Relaxed point defects in GeO2 (P3121)

Each is one defect in a periodic cell, named by the atoms that it adds and removes. Nearby atoms may have rearranged, and its site needn't be the most stable one. Unless it was free, the lattice is the bulk crystal's, which may come from another functional.

One Ge vacancy (Ge23O48), relaxed in r2SCAN:
71
Lattice="4.988 8.6396 0 4.988 -8.6396 0 0 17.2791 -11.3528" pbc="T T T"
Ge 8.734 15.312 -11.272
Ge 3.749 15.548 -11.159
Ge 6.252 19.782 -11.24
O 5.663 12.844 -10.896
O 8.105 16.893 -10.864
O 5.848 21.373 -10.736
O 3.456 17.252 -10.648
O 8.488 14.124 -10.047
O 6.195 18.685 -9.881
O 3.692 14.447 -9.812
O 2.653 17.451 -9.454
Ge 4.709 13.083 -9.445
Ge 7.195 17.335 -9.445
Ge 4.899 21.889 -9.304
O 0.791 14.931 -9.051
O 3.854 20.378 -9.1
O 3.771 11.68 -9.026
O 6.2 16.005 -8.921
O 3.506 17.569 -8.324
O 3.275 9.077 -8.117
O 5.761 13.374 -8.089
Ge 8.956 10.625 -7.799
O 5.69 4.258 -7.66
Ge 3.865 10.633 -7.614
Ge 6.396 14.918 -7.574
Ge 6.329 5.901 -7.448
O 3.054 6.019 -7.07
O 5.517 10.397 -7.127
O 0.499 10.185 -7.022
O 3.037 14.557 -6.986
O 8.049 11.176 -6.366
O 5.575 6.852 -6.156
O 3.014 11.262 -6.229
O 5.545 15.518 -6.165
Ge 6.444 10.962 -5.767
Ge 3.914 6.657 -5.685
Ge 1.343 11.02 -5.747
Ge 3.896 15.286 -5.659
O 3.256 8.193 -5.179
O 5.915 3.929 -5.051
O 8.284 8.185 -5.12
O 5.852 12.494 -5.099
O 6.256 9.916 -4.37
O 6.219 1.301 -4.342
O 3.74 5.602 -4.298
O 8.834 5.632 -4.207
Ge 2.193 8.588 -3.861
Ge 4.814 4.334 -3.771
Ge 7.249 8.61 -3.78
Ge 4.731 12.843 -3.828
O 3.8 2.961 -3.409
O 6.136 -1.37 -3.323
O 8.595 2.998 -3.314
O 6.222 7.309 -3.251
O 3.174 0.456 -2.359
O 3.131 8.989 -2.423
O 0.723 4.639 -2.262
O 5.696 4.755 -2.317
Ge 8.643 1.919 -1.92
Ge 3.815 2.02 -1.938
Ge 6.247 -2.241 -1.826
Ge 6.268 6.325 -1.796
O 0.366 1.902 -1.453
O 2.868 6.047 -1.337
O 2.905 -2.433 -1.174
O 5.369 1.781 -1.226
Ge 1.176 3.334 -0.918
O 2.845 2.961 -0.811
O 7.875 2.637 -0.55
O 5.36 -1.559 -0.513
O 5.328 7.049 -0.539
